Relaxed structures from a DFT study of interstitial S inside the layer in free-standing monolayer WS2 (2H) under 2% biaxial compression

They can include metastable forms and reference structures, such as a clean host or a free molecule. Learned potentials proposed many of the starting structures, and made any amorphous part.

A slab (S73W36, charge +2), relaxed in HSE06:
109
Lattice="18.5744 0 0 -9.2872 16.0859 0 0 0 19" pbc="T T F"
S -1.548 4.66 7.834
S -7.573 15.096 7.834
S 4.478 15.096 7.834
S 0.091 1.84 7.889
S 3.138 1.783 7.924
S 6.207 1.788 7.931
S 9.271 1.788 7.931
S 12.34 1.784 7.924
S 15.387 1.84 7.89
S 1.566 4.507 7.924
S 4.656 4.475 7.932
S 7.739 4.472 7.932
S 10.822 4.475 7.932
S 13.912 4.507 7.924
S 6.194 7.147 7.932
S 9.284 7.147 7.932
S -3.111 7.208 7.93
S 0.015 7.208 7.93
S 3.104 7.162 7.931
S 12.374 7.162 7.931
S -4.636 9.834 7.934
S -1.548 9.846 7.936
S 1.54 9.834 7.934
S 4.636 9.816 7.931
S 7.739 9.816 7.932
S 10.842 9.816 7.931
S -6.148 12.468 7.93
S -3.082 12.503 7.936
S -0.014 12.503 7.936
S 3.052 12.468 7.93
S 6.167 12.475 7.924
S 9.311 12.475 7.924
S 7.739 15.086 7.889
S -4.585 15.176 7.93
S -1.548 15.183 7.934
S 1.489 15.176 7.93
S 17.027 0.893 9.363
W 6.215 0 9.52
W 9.264 0.001 9.52
W 1.608 2.716 9.498
W 4.664 2.683 9.511
W 7.739 2.687 9.517
W 10.814 2.683 9.511
W 13.87 2.716 9.497
W -1.548 3.035 9.485
W -3.102 5.428 9.507
W 0.005 5.428 9.507
W 3.108 5.378 9.511
W 6.197 5.365 9.516
W 9.281 5.365 9.516
W 12.37 5.379 9.511
W 4.649 8.039 9.517
W 7.739 8.036 9.516
W 10.829 8.039 9.517
W -4.656 8.063 9.52
W -1.548 8.071 9.52
W 1.56 8.063 9.52
W -6.181 10.703 9.52
W -3.092 10.725 9.525
W -0.004 10.726 9.525
W 3.085 10.703 9.52
W 6.183 10.704 9.511
W 9.295 10.704 9.511
W 7.739 13.334 9.497
W -7.684 13.366 9.507
W -4.619 13.39 9.52
W -1.548 13.401 9.525
W 1.523 13.39 9.52
W 4.588 13.366 9.507
W -8.98 15.908 9.485
W 5.884 15.908 9.485
W -6.131 16.057 9.507
W 3.035 16.057 9.507
S 0.059 1.821 11.05
S 3.123 1.787 11.085
S 6.201 1.792 11.102
S 9.277 1.792 11.102
S 12.356 1.787 11.085
S 15.419 1.821 11.05
S 1.561 4.491 11.085
S 4.651 4.472 11.094
S 7.739 4.473 11.101
S 10.827 4.473 11.094
S 13.917 4.491 11.085
S 6.195 7.147 11.101
S 9.283 7.147 11.101
S -3.11 7.193 11.102
S 0.014 7.193 11.102
S 3.105 7.155 11.102
S 12.373 7.155 11.102
S -4.64 9.832 11.11
S -1.548 9.841 11.111
S 1.544 9.832 11.11
S 4.643 9.819 11.102
S 7.739 9.821 11.094
S 10.835 9.819 11.102
S -6.16 12.476 11.102
S -3.086 12.505 11.111
S -0.009 12.506 11.111
S 3.064 12.476 11.102
S 6.178 12.487 11.085
S 9.3 12.487 11.085
S 7.739 15.124 11.05
S -4.598 15.182 11.102
S -1.548 15.188 11.11
S 1.502 15.182 11.102
S -1.548 4.625 11.166
S -7.603 15.113 11.166
S 4.508 15.114 11.166

A slab (S73W36, charge +1, net moment 1 μB), relaxed in HSE06:
109
Lattice="18.5744 0 0 -9.2872 16.0859 0 0 0 19" pbc="T T F"
S 0.275 1.946 7.749
S 15.204 1.946 7.749
S 7.74 14.875 7.749
S -1.548 4.73 7.82
S -7.512 15.061 7.82
S 4.417 15.061 7.82
S 3.208 1.794 7.977
S 12.271 1.794 7.977
S 1.611 4.562 7.977
S 13.869 4.562 7.977
S -3.119 7.24 8.02
S 0.024 7.24 8.02
S -6.124 12.445 8.02
S 3.029 12.445 8.02
S 6.142 12.41 7.977
S 9.337 12.41 7.977
S -4.553 15.167 8.02
S 1.458 15.167 8.02
S 6.227 1.791 8.058
S 9.252 1.791 8.058
S 4.679 4.489 8.058
S 7.74 4.476 8.084
S 10.8 4.489 8.058
S 6.199 7.145 8.084
S 9.28 7.145 8.084
S 3.117 7.178 8.058
S 12.363 7.178 8.058
S -4.633 9.836 8.059
S 1.538 9.836 8.059
S 4.629 9.798 8.058
S 7.74 9.789 8.058
S 10.85 9.798 8.058
S -1.548 9.857 8.056
S -3.072 12.498 8.056
S -0.023 12.498 8.056
S -1.548 15.18 8.059
S 17.027 0.894 8.731
W -1.548 2.999 9.353
W -9.011 15.926 9.353
W 5.916 15.927 9.353
W 1.632 2.729 9.5
W 13.847 2.729 9.5
W -3.097 5.42 9.54
W 0.002 5.42 9.541
W 7.74 13.308 9.5
W -7.689 13.375 9.541
W 4.594 13.375 9.541
W -6.14 16.058 9.541
W 3.045 16.058 9.541
W 6.213 -0.001 9.638
W 9.266 -0.001 9.638
W 4.672 2.683 9.62
W 10.807 2.683 9.62
W 3.112 5.386 9.62
W 12.368 5.386 9.62
W -4.654 8.062 9.638
W -1.548 8.069 9.619
W 1.558 8.062 9.638
W -6.18 10.706 9.638
W -3.092 10.726 9.649
W -0.003 10.726 9.649
W 3.085 10.706 9.638
W 6.179 10.698 9.62
W 9.3 10.698 9.62
W -4.621 13.392 9.619
W -1.548 13.4 9.649
W 1.526 13.392 9.619
W 7.74 2.686 9.659
W 6.198 5.365 9.665
W 9.281 5.365 9.665
W 4.648 8.04 9.659
W 7.74 8.036 9.665
W 10.831 8.041 9.659
S -0.013 1.78 10.896
S 15.492 1.78 10.897
S 7.74 15.207 10.897
S 3.077 1.775 11.133
S 12.402 1.775 11.133
S -1.548 4.506 11.133
S 1.528 4.458 11.133
S 13.951 4.458 11.133
S 6.191 12.533 11.133
S 9.289 12.533 11.133
S -7.706 15.173 11.133
S 4.611 15.173 11.133
S 6.187 1.784 11.229
S 9.292 1.784 11.229
S 4.631 4.461 11.219
S 10.848 4.461 11.219
S -3.095 7.147 11.186
S 0 7.146 11.186
S 3.091 7.146 11.229
S 12.388 7.147 11.229
S -4.64 9.832 11.232
S -1.548 9.826 11.229
S 1.545 9.832 11.232
S 4.644 9.836 11.229
S 7.74 9.845 11.219
S 10.836 9.836 11.229
S -6.193 12.512 11.186
S -3.099 12.513 11.229
S 0.004 12.513 11.229
S 3.098 12.512 11.186
S -4.646 15.194 11.186
S -1.548 15.189 11.232
S 1.551 15.194 11.186
S 7.74 4.467 11.251
S 6.191 7.15 11.251
S 9.289 7.15 11.251

A slab (S73W36, net moment 4 μB), relaxed in HSE06:
109
Lattice="18.5744 0 0 -9.2872 16.0859 0 0 0 19" pbc="T T F"
S 15.291 2.33 7.535
S 8.116 14.759 7.535
S 0.2 1.903 7.677
S -1.513 4.688 7.78
S -7.531 15.112 7.78
S 3.209 1.806 7.878
S 13.864 4.548 7.938
S 1.621 4.557 7.878
S 0.027 7.24 7.95
S 9.323 12.413 7.938
S -4.552 15.17 7.95
S 12.312 1.724 8.037
S 6.245 1.792 8.001
S 4.694 4.497 7.985
S 7.756 4.474 8.04
S 10.814 4.462 8.036
S 9.284 7.147 8.045
S -3.111 7.222 7.956
S 3.127 7.193 8.001
S 6.205 7.161 8.04
S 12.364 7.168 8.014
S -4.636 9.834 8.005
S 7.724 9.815 8.036
S 10.842 9.804 8.014
S -1.541 9.862 8.01
S 1.548 9.856 8.033
S -6.136 12.461 7.955
S -3.065 12.501 8.01
S 6.102 12.481 8.037
S -1.525 15.18 8.033
S 9.285 1.777 8.052
S 4.633 9.833 8.052
S 0.001 12.512 8.057
S 3.06 12.496 8.089
S 4.556 15.142 8.103
S 1.517 15.169 8.089
S 16.526 0.605 8.185
W -1.545 2.835 9.209
W -9.152 16.011 9.209
W 1.608 2.715 9.383
W 3.142 0 9.453
W 4.667 2.688 9.541
W 13.907 2.711 9.487
W -3.081 5.397 9.474
W 0.024 5.402 9.454
W 3.114 5.378 9.541
W -7.702 13.4 9.474
W 7.754 13.369 9.487
W 6.203 0.001 9.582
W 7.744 2.686 9.62
W 10.826 2.678 9.626
W 6.203 5.368 9.608
W 9.29 5.365 9.627
W 12.375 5.383 9.587
W 4.651 8.044 9.62
W 7.743 8.043 9.627
W 10.838 8.044 9.614
W -4.645 8.052 9.581
W -1.546 8.056 9.556
W 1.555 8.052 9.582
W -6.184 10.718 9.581
W -3.097 10.723 9.597
W -0.01 10.718 9.623
W 3.077 10.7 9.645
W 6.185 10.717 9.626
W 9.301 10.706 9.587
W -4.631 13.4 9.556
W -1.558 13.399 9.623
W -0.03 16.081 9.645
W 1.513 13.384 9.673
W 4.582 13.372 9.693
W 3.036 16.048 9.693
W 5.883 15.908 9.863
S -0.051 1.758 10.789
S 3.052 1.788 11.04
S 15.563 1.888 10.958
S -1.515 4.432 10.977
S 1.527 4.43 11.04
S -7.754 15.239 10.977
S 7.868 15.215 10.958
S 4.625 4.457 11.145
S 13.974 4.466 11.09
S -3.081 7.119 11.121
S -0.004 7.112 11.114
S -6.21 12.539 11.121
S 9.307 12.55 11.09
S -4.678 15.207 11.114
S 6.165 1.79 11.165
S 9.277 1.797 11.216
S 12.419 1.825 11.178
S 7.735 4.472 11.203
S 10.854 4.476 11.196
S 3.085 7.124 11.165
S 6.193 7.144 11.203
S 9.296 7.154 11.207
S 12.4 7.151 11.181
S -4.646 9.828 11.172
S -1.565 9.804 11.178
S 1.524 9.793 11.205
S 4.647 9.816 11.216
S 7.755 9.842 11.196
S 10.845 9.844 11.181
S -3.127 12.509 11.178
S -0.044 12.485 11.229
S 6.242 12.523 11.178
S -1.592 15.189 11.205
S 3.045 12.448 11.254
S 1.468 15.18 11.254
S 4.417 15.061 11.465

A slab (S73W36), relaxed in HSE06:
109
Lattice="18.5744 0 0 -9.2872 16.0859 0 0 0 19" pbc="T T F"
S 0.406 2.022 7.681
S 15.073 2.022 7.681
S -1.548 4.758 7.737
S 7.74 14.724 7.681
S -7.488 15.047 7.737
S 4.393 15.047 7.737
S 3.264 1.818 7.965
S 12.216 1.818 7.965
S 1.658 4.598 7.965
S 13.821 4.598 7.965
S -3.128 7.254 8.011
S 0.033 7.254 8.011
S -6.117 12.43 8.011
S 3.022 12.431 8.011
S 6.134 12.351 7.965
S 9.345 12.351 7.965
S -4.536 15.168 8.011
S 1.441 15.169 8.011
S 6.243 1.802 8.095
S 9.237 1.803 8.095
S 4.7 4.501 8.11
S 10.779 4.501 8.11
S 3.135 7.186 8.095
S 12.345 7.186 8.095
S -4.638 9.833 8.074
S 1.543 9.833 8.074
S 4.632 9.779 8.095
S 7.74 9.765 8.11
S 10.848 9.779 8.095
S -1.548 9.861 8.059
S -3.068 12.496 8.059
S -0.027 12.496 8.059
S -1.548 15.186 8.074
S 17.027 0.894 8.184
S 7.74 4.484 8.153
S 6.206 7.141 8.153
S 9.274 7.141 8.153
W -1.548 2.947 9.164
W -9.056 15.953 9.164
W 5.961 15.953 9.164
W 1.673 2.753 9.464
W 13.806 2.753 9.464
W -3.092 5.407 9.495
W -0.003 5.407 9.495
W 7.74 13.26 9.464
W -7.698 13.385 9.495
W 4.603 13.385 9.495
W -6.154 16.06 9.495
W 3.059 16.06 9.495
W -1.548 8.064 9.61
W -4.625 13.394 9.61
W 1.53 13.394 9.61
W 4.682 2.681 9.654
W 7.74 2.683 9.714
W 10.797 2.681 9.654
W 3.115 5.395 9.654
W 6.199 5.366 9.735
W 9.281 5.366 9.735
W 12.364 5.395 9.654
W 4.646 8.042 9.714
W 7.74 8.035 9.735
W 10.833 8.042 9.714
W -4.651 8.06 9.654
W 1.556 8.06 9.654
W -6.18 10.708 9.654
W -3.091 10.726 9.656
W -0.004 10.726 9.656
W 3.085 10.709 9.654
W 6.173 10.691 9.654
W 9.306 10.691 9.654
W -1.548 13.4 9.656
W -3.077 16.084 9.654
W -0.019 16.084 9.654
S -0.054 1.756 10.727
S 15.533 1.756 10.727
S 7.74 15.255 10.727
S -1.548 4.413 11.021
S -7.787 15.22 11.021
S 4.691 15.22 11.021
S 3.053 1.753 11.121
S 12.426 1.754 11.121
S 1.498 4.448 11.121
S 13.982 4.448 11.121
S 6.184 12.565 11.121
S 9.295 12.565 11.121
S -3.079 7.111 11.169
S -0.016 7.111 11.169
S -4.634 9.836 11.245
S -1.548 9.817 11.229
S 1.539 9.836 11.245
S -6.216 12.545 11.169
S -3.107 12.518 11.229
S 0.012 12.518 11.229
S 3.121 12.545 11.169
S -4.685 15.197 11.169
S -1.548 15.181 11.245
S 1.589 15.197 11.169
S 6.179 1.765 11.267
S 9.3 1.765 11.267
S 4.615 4.451 11.267
S 7.74 4.457 11.319
S 10.864 4.451 11.267
S 3.071 7.149 11.267
S 12.409 7.149 11.267
S 6.182 7.155 11.319
S 9.297 7.155 11.319
S 4.631 9.852 11.267
S 7.74 9.864 11.267
S 10.848 9.852 11.267

A slab (S73W36), relaxed in HSE06:
109
Lattice="18.5744 0 0 -9.2872 16.0859 0 0 0 19" pbc="T T F"
S 0.904 2.311 7.282
S -0.704 1.386 7.95
S 3.318 1.802 8.348
S -1.594 4.495 8.31
S 1.667 4.66 8.347
S -7.744 15.147 8.311
S 15.256 1.754 8.384
S -3.13 7.168 8.424
S 0.002 7.206 8.406
S -6.197 12.48 8.425
S 7.594 15.024 8.384
S -4.598 15.173 8.407
S 6.257 1.799 8.493
S 9.274 1.786 8.544
S 12.298 1.767 8.514
S 4.708 4.511 8.493
S 10.796 4.46 8.538
S 13.856 4.46 8.454
S 9.263 7.141 8.547
S 12.342 7.142 8.493
S 3.134 7.208 8.493
S -4.663 9.824 8.461
S -1.556 9.847 8.46
S 1.547 9.849 8.5
S 4.632 9.828 8.545
S 7.708 9.809 8.539
S 10.803 9.807 8.494
S -3.09 12.504 8.46
S -0.008 12.512 8.506
S 3.061 12.494 8.531
S 6.127 12.455 8.515
S 9.238 12.459 8.455
S 4.552 15.144 8.487
S -1.537 15.19 8.5
S 1.511 15.179 8.531
S 7.747 4.477 8.555
S 6.198 7.16 8.555
W 1.634 2.735 9.722
W 16.925 2.658 9.817
W 9.212 16.017 9.817
W 3.079 0.008 9.896
W -0.006 5.351 9.895
W 4.686 2.69 10.042
W 3.12 5.402 10.042
W 15.465 5.353 9.967
W -1.565 8.036 10.006
W 13.916 8.038 10.041
W -3.114 10.719 10.041
W 12.366 10.722 10.041
W -4.663 13.402 10.007
W 10.816 13.406 9.968
W 6.141 16.062 9.991
W 7.74 2.68 10.126
W 10.81 2.676 10.126
W 13.872 2.672 10.05
W 6.197 5.371 10.128
W 9.281 5.364 10.138
W 12.367 5.361 10.08
W 1.536 8.044 10.05
W 7.733 8.045 10.138
W 10.825 8.042 10.098
W 4.639 8.052 10.126
W -0.022 10.716 10.072
W 3.073 10.716 10.116
W 6.17 10.713 10.127
W 9.274 10.719 10.081
W -1.57 13.397 10.072
W 1.519 13.394 10.111
W 4.609 13.386 10.102
W 7.698 13.366 10.051
W -3.105 16.083 10.05
W -0.023 16.078 10.115
W 3.058 16.073 10.101
S 0.026 1.808 11.232
S 3.011 1.796 11.462
S 15.51 1.79 11.538
S -1.533 4.403 11.464
S 1.509 4.398 11.461
S -7.793 15.246 11.465
S 7.753 15.226 11.538
S 13.964 4.472 11.612
S -3.091 7.113 11.582
S -0.03 7.075 11.557
S -4.658 9.827 11.621
S -1.58 9.796 11.621
S -6.225 12.541 11.583
S -3.145 12.508 11.621
S 9.302 12.547 11.613
S -4.727 15.211 11.557
S 4.651 15.202 11.647
S 6.159 1.765 11.662
S 9.271 1.773 11.711
S 12.382 1.78 11.682
S 4.609 4.454 11.659
S 7.732 4.465 11.718
S 10.849 4.473 11.7
S 3.055 7.14 11.662
S 6.18 7.152 11.718
S 9.297 7.16 11.709
S 12.398 7.153 11.655
S 1.504 9.802 11.663
S 4.619 9.831 11.711
S 7.745 9.848 11.701
S 10.841 9.849 11.656
S -0.044 12.491 11.668
S 3.067 12.505 11.696
S 6.18 12.522 11.683
S -1.598 15.176 11.663
S 1.523 15.179 11.696

A slab (S73W36, charge -1, net moment 1 μB), relaxed in HSE06:
109
Lattice="18.5744 0 0 -9.2872 16.0859 0 0 0 19" pbc="T T F"
S 15.465 1.79 6.884
S -0.009 1.79 8.898
S 3.092 1.788 8.895
S 6.192 1.788 8.894
S 9.293 1.788 8.895
S 12.392 1.79 8.898
S 15.476 1.788 8.86
S -1.549 4.459 8.898
S 1.548 4.468 8.897
S 4.643 4.469 8.894
S 7.742 4.469 8.894
S 10.837 4.467 8.897
S 13.933 4.459 8.898
S -3.095 7.141 8.897
S -0.001 7.145 8.895
S 3.096 7.148 8.894
S 6.192 7.149 8.893
S 9.288 7.148 8.894
S 12.386 7.144 8.896
S -4.643 9.828 8.893
S -1.547 9.828 8.893
S 1.549 9.83 8.894
S 4.645 9.831 8.894
S 7.739 9.831 8.894
S 10.835 9.83 8.894
S -6.193 12.512 8.893
S -3.095 12.511 8.892
S 0.002 12.512 8.893
S 3.099 12.515 8.895
S 6.192 12.512 8.897
S 9.285 12.515 8.895
S -7.746 15.197 8.896
S -4.645 15.194 8.893
S -1.546 15.193 8.893
S 1.556 15.197 8.896
S 4.651 15.198 8.898
S 7.733 15.199 8.898
W 3.093 0 10.475
W 6.192 0 10.473
W 9.29 0 10.475
W 12.388 0.003 10.479
W 15.478 0.043 10.482
W 18.57 0.003 10.48
W 1.549 2.685 10.478
W 4.642 2.68 10.474
W 7.741 2.68 10.474
W 10.836 2.685 10.479
W 13.967 2.66 10.483
W 16.989 2.66 10.482
W 0.004 5.361 10.478
W 3.096 5.362 10.475
W 6.192 5.362 10.473
W 9.288 5.362 10.475
W 12.381 5.359 10.479
W 15.48 5.356 10.48
W -4.641 8.041 10.475
W -1.549 8.041 10.475
W 1.547 8.042 10.474
W 4.644 8.043 10.473
W 7.74 8.043 10.473
W 10.837 8.042 10.475
W -6.191 10.724 10.473
W -3.095 10.724 10.472
W 0.001 10.724 10.472
W 3.096 10.725 10.474
W 6.192 10.724 10.475
W 9.287 10.726 10.474
W -7.74 13.408 10.475
W -4.643 13.405 10.472
W -1.548 13.405 10.472
W 1.55 13.407 10.474
W 4.647 13.402 10.478
W 7.736 13.403 10.478
S -0.006 1.79 12.06
S 3.094 1.787 12.056
S 6.192 1.787 12.053
S 9.289 1.786 12.056
S 12.39 1.788 12.061
S 15.478 1.788 12.116
S -1.549 4.461 12.06
S 1.55 4.469 12.057
S 4.645 4.469 12.054
S 7.74 4.469 12.054
S 10.835 4.469 12.058
S 13.934 4.462 12.062
S -3.095 7.146 12.056
S -0.001 7.148 12.056
S 3.097 7.149 12.054
S 6.192 7.149 12.053
S 9.287 7.149 12.054
S 12.385 7.148 12.056
S -4.643 9.831 12.053
S -1.547 9.831 12.052
S 1.548 9.831 12.053
S 4.644 9.83 12.054
S 7.74 9.83 12.054
S 10.836 9.831 12.053
S -6.191 12.511 12.053
S -3.095 12.511 12.052
S 0 12.511 12.052
S 3.096 12.513 12.056
S 6.192 12.509 12.057
S 9.287 12.513 12.056
S -7.742 15.194 12.056
S -4.643 15.192 12.053
S -1.548 15.192 12.053
S 1.552 15.194 12.055
S 4.649 15.197 12.06
S 7.735 15.197 12.061

A slab (S73W36, charge -1, net moment 1 μB), relaxed in HSE06:
109
Lattice="18.5744 0 0 -9.2872 16.0859 0 0 0 19" pbc="T T F"
S 7.739 14.19 7.292
S 7.742 16.045 7.983
S 6.091 12.323 8.337
S 9.388 12.323 8.336
S -7.672 15.203 8.269
S 4.58 15.205 8.273
S 3.126 1.857 8.448
S 12.352 1.857 8.447
S 0.092 1.996 8.379
S 15.386 1.997 8.378
S -6.146 12.485 8.397
S -3.08 12.511 8.45
S 3.052 12.484 8.398
S -4.613 15.212 8.415
S 1.518 15.212 8.416
S 6.201 1.825 8.489
S 9.277 1.826 8.489
S 4.652 4.505 8.532
S 7.739 4.495 8.543
S 10.827 4.505 8.531
S -1.547 4.569 8.47
S 1.576 4.553 8.501
S 13.903 4.553 8.5
S 6.191 7.142 8.547
S 9.287 7.142 8.547
S -3.099 7.187 8.517
S 0.004 7.187 8.518
S 3.098 7.164 8.534
S 12.381 7.165 8.533
S -4.632 9.823 8.487
S -1.547 9.838 8.495
S 1.537 9.823 8.488
S 4.616 9.772 8.482
S 7.74 9.762 8.483
S 10.863 9.773 8.481
S -0.014 12.511 8.45
S -1.547 15.213 8.453
W 7.74 13.31 9.71
W 0.104 0.091 9.813
W 15.38 0.095 9.813
W -7.743 13.424 9.887
W 4.649 13.424 9.887
W 3.086 0.004 9.958
W 6.191 0.012 10.034
W 9.288 0.013 10.034
W 12.394 0.006 9.958
W -1.55 2.739 9.976
W 1.57 2.744 10.043
W 13.908 2.745 10.042
W -6.186 10.735 10.039
W 3.092 10.735 10.04
W 6.171 10.691 10.031
W 9.309 10.691 10.03
W -4.643 13.423 9.998
W -1.547 13.424 10.033
W 1.548 13.423 9.999
W 4.648 2.694 10.076
W 7.739 2.69 10.092
W 10.83 2.695 10.075
W -3.101 5.398 10.086
W 0.005 5.398 10.086
W 3.101 5.389 10.118
W 6.189 5.37 10.131
W 9.289 5.37 10.13
W 12.377 5.389 10.117
W 4.639 8.047 10.116
W 7.739 8.039 10.118
W 10.84 8.047 10.115
W -4.643 8.069 10.103
W -1.548 8.072 10.096
W 1.548 8.068 10.103
W -3.097 10.747 10.061
W 0.003 10.747 10.061
S 7.741 15.192 11.194
S 6.24 12.589 11.449
S 9.24 12.589 11.449
S -0.02 1.775 11.527
S 15.496 1.776 11.526
S -6.243 12.575 11.548
S 3.148 12.576 11.549
S -7.787 15.202 11.488
S 4.695 15.204 11.486
S 3.08 1.759 11.608
S 6.183 1.771 11.649
S 9.296 1.772 11.649
S 12.399 1.76 11.608
S -1.548 4.454 11.632
S 7.74 9.876 11.646
S -3.112 12.554 11.612
S 0.017 12.554 11.612
S -4.682 15.205 11.575
S -1.547 15.204 11.616
S 1.587 15.206 11.576
S 1.54 4.477 11.676
S 4.635 4.456 11.694
S 7.739 4.457 11.701
S 10.844 4.456 11.693
S 13.938 4.477 11.675
S -3.092 7.174 11.68
S -0.004 7.175 11.68
S 3.087 7.176 11.701
S 6.188 7.164 11.708
S 9.291 7.164 11.708
S 12.392 7.176 11.7
S -4.65 9.881 11.653
S -1.548 9.877 11.654
S 1.555 9.881 11.653
S 4.636 9.875 11.653
S 10.844 9.876 11.652

A slab (S73W36, charge -2, net moment 2 μB), relaxed in HSE06:
109
Lattice="18.5744 0 0 -9.2872 16.0859 0 0 0 19" pbc="T T F"
S 15.206 2.448 7.516
S 8.176 14.625 7.515
S 0.196 1.9 7.709
S -1.555 4.733 7.823
S -7.512 15.053 7.824
S 3.21 1.795 7.939
S 1.612 4.563 7.939
S 0.015 7.255 8.033
S -4.544 15.152 8.034
S 6.246 1.79 8.092
S 9.28 1.79 8.146
S 12.297 1.752 8.099
S 4.694 4.497 8.078
S 13.813 4.613 8.051
S 3.126 7.194 8.092
S -3.133 7.253 8.066
S -4.637 9.834 8.141
S 4.642 9.823 8.146
S -1.545 9.87 8.113
S 1.55 9.859 8.119
S 9.355 12.337 8.05
S -6.12 12.427 8.066
S -3.06 12.494 8.113
S 0.004 12.513 8.141
S 6.118 12.454 8.099
S -1.522 15.179 8.119
S 4.578 15.155 8.126
S 16.604 0.648 8.191
S 7.757 4.481 8.159
S 10.809 4.49 8.168
S 9.287 7.149 8.196
S 6.212 7.158 8.159
S 12.354 7.189 8.161
S 7.745 9.796 8.167
S 10.855 9.785 8.161
S 3.069 12.497 8.152
S 1.522 15.176 8.152
W -1.61 2.858 9.196
W -9.164 15.943 9.196
W 1.595 2.708 9.421
W 13.89 2.762 9.526
W 0.005 5.4 9.512
W 7.789 13.329 9.525
W -6.155 16.071 9.512
W 4.653 2.677 9.62
W -3.096 5.418 9.559
W 3.097 5.371 9.62
W -7.691 13.376 9.56
W 7.736 2.682 9.721
W 10.823 2.682 9.722
W 6.19 5.361 9.719
W 12.36 5.416 9.734
W 4.643 8.039 9.721
W -4.645 8.063 9.723
W -1.547 8.065 9.656
W 1.551 8.054 9.667
W -6.175 10.712 9.723
W -3.087 10.729 9.714
W -0.002 10.724 9.714
W 3.084 10.707 9.723
W 6.186 10.713 9.721
W 9.323 10.677 9.734
W -4.624 13.394 9.656
W -1.548 13.402 9.714
W 1.528 13.393 9.74
W 4.6 13.392 9.735
W -3.084 16.082 9.667
W -0.021 16.084 9.724
W 3.063 16.054 9.735
W 9.279 5.362 9.765
W 7.736 8.036 9.765
W 10.839 8.045 9.774
W 5.936 15.939 9.848
S -0.099 1.73 10.758
S 15.54 1.894 10.969
S -1.526 4.402 11.025
S -7.785 15.244 11.026
S 7.863 15.192 10.969
S 3.016 1.775 11.094
S 1.497 4.405 11.094
S 12.445 1.82 11.237
S 4.594 4.439 11.232
S 13.977 4.47 11.186
S -3.064 7.116 11.235
S -0.005 7.095 11.191
S 6.251 12.548 11.236
S 9.312 12.55 11.185
S -6.204 12.555 11.235
S -4.693 15.215 11.192
S 6.147 1.781 11.253
S 9.28 1.786 11.308
S 7.713 4.455 11.32
S 10.845 4.458 11.325
S 3.068 7.113 11.252
S 6.166 7.133 11.32
S 12.407 7.164 11.34
S -4.624 9.841 11.31
S -1.544 9.809 11.282
S 1.535 9.8 11.289
S 4.639 9.824 11.307
S 7.735 9.844 11.325
S 10.86 9.844 11.34
S -3.112 12.524 11.283
S -0.02 12.5 11.31
S 3.074 12.474 11.314
S -1.58 15.195 11.289
S 1.505 15.191 11.314
S 9.281 7.146 11.354
S 4.472 15.093 11.485

A slab (S73W36, charge -1, net moment 1 μB), relaxed in HSE06:
109
Lattice="18.5744 0 0 -9.2872 16.0859 0 0 0 19" pbc="T T F"
S 7.73 15.219 6.884
S -0.002 1.795 8.899
S 3.095 1.803 8.902
S 6.19 1.803 8.902
S 9.287 1.803 8.902
S 12.382 1.803 8.902
S 15.479 1.795 8.9
S -1.549 4.477 8.901
S 1.546 4.481 8.901
S 4.643 4.483 8.902
S 7.738 4.483 8.903
S 10.834 4.482 8.902
S 13.931 4.481 8.901
S -3.097 7.164 8.901
S -0.001 7.164 8.901
S 3.095 7.164 8.902
S 6.191 7.164 8.902
S 9.285 7.164 8.902
S 12.381 7.164 8.902
S -4.646 9.846 8.901
S -1.549 9.846 8.901
S 1.547 9.846 8.901
S 4.644 9.848 8.901
S 7.738 9.844 8.901
S 10.832 9.848 8.901
S -6.199 12.53 8.901
S -3.098 12.527 8.901
S 0 12.527 8.901
S 3.1 12.53 8.901
S 6.196 12.53 8.899
S 9.28 12.531 8.899
S -7.747 15.21 8.899
S -4.648 15.208 8.901
S -1.549 15.208 8.903
S 1.55 15.208 8.902
S 4.649 15.21 8.899
S 7.737 15.208 8.86
W 3.094 0.02 10.482
W 6.189 0.015 10.482
W 9.287 0.015 10.482
W 12.382 0.019 10.482
W -1.549 2.691 10.481
W 1.551 2.695 10.482
W 4.642 2.696 10.483
W 7.738 2.696 10.483
W 10.834 2.696 10.483
W 13.927 2.694 10.482
W -3.095 5.375 10.481
W -0.002 5.375 10.481
W 3.093 5.376 10.482
W 6.19 5.377 10.483
W 9.286 5.377 10.483
W 12.383 5.376 10.482
W -4.645 8.059 10.481
W -1.549 8.059 10.481
W 1.547 8.058 10.481
W 4.643 8.06 10.482
W 7.738 8.058 10.482
W 10.833 8.06 10.482
W -6.194 10.742 10.481
W -3.097 10.739 10.481
W -0.001 10.739 10.481
W 3.096 10.741 10.481
W 6.194 10.736 10.481
W 9.282 10.736 10.481
W -7.746 13.423 10.482
W -4.648 13.42 10.481
W -1.549 13.42 10.482
W 1.549 13.42 10.481
W 4.647 13.423 10.481
W 7.738 13.464 10.481
W 6.225 16.081 10.483
W 9.249 16.08 10.482
S -0.004 1.795 12.062
S 3.095 1.803 12.062
S 6.19 1.803 12.063
S 9.287 1.802 12.063
S 12.382 1.802 12.062
S 15.481 1.796 12.063
S -1.549 4.478 12.06
S 1.545 4.481 12.062
S 4.642 4.483 12.063
S 7.738 4.484 12.063
S 10.834 4.483 12.063
S 13.932 4.481 12.062
S -3.097 7.164 12.061
S -0.001 7.164 12.061
S 3.094 7.165 12.061
S 6.191 7.165 12.063
S 9.286 7.165 12.063
S 12.382 7.165 12.061
S -4.646 9.846 12.061
S -1.549 9.846 12.061
S 1.547 9.846 12.061
S 4.644 9.848 12.062
S 7.738 9.845 12.062
S 10.832 9.849 12.062
S -6.198 12.53 12.061
S -3.098 12.527 12.061
S -0.001 12.527 12.061
S 3.1 12.529 12.06
S 6.196 12.532 12.061
S 9.28 12.533 12.062
S -7.749 15.209 12.062
S -4.649 15.207 12.062
S -1.549 15.207 12.062
S 1.55 15.207 12.062
S 4.65 15.208 12.063
S 7.738 15.208 12.116
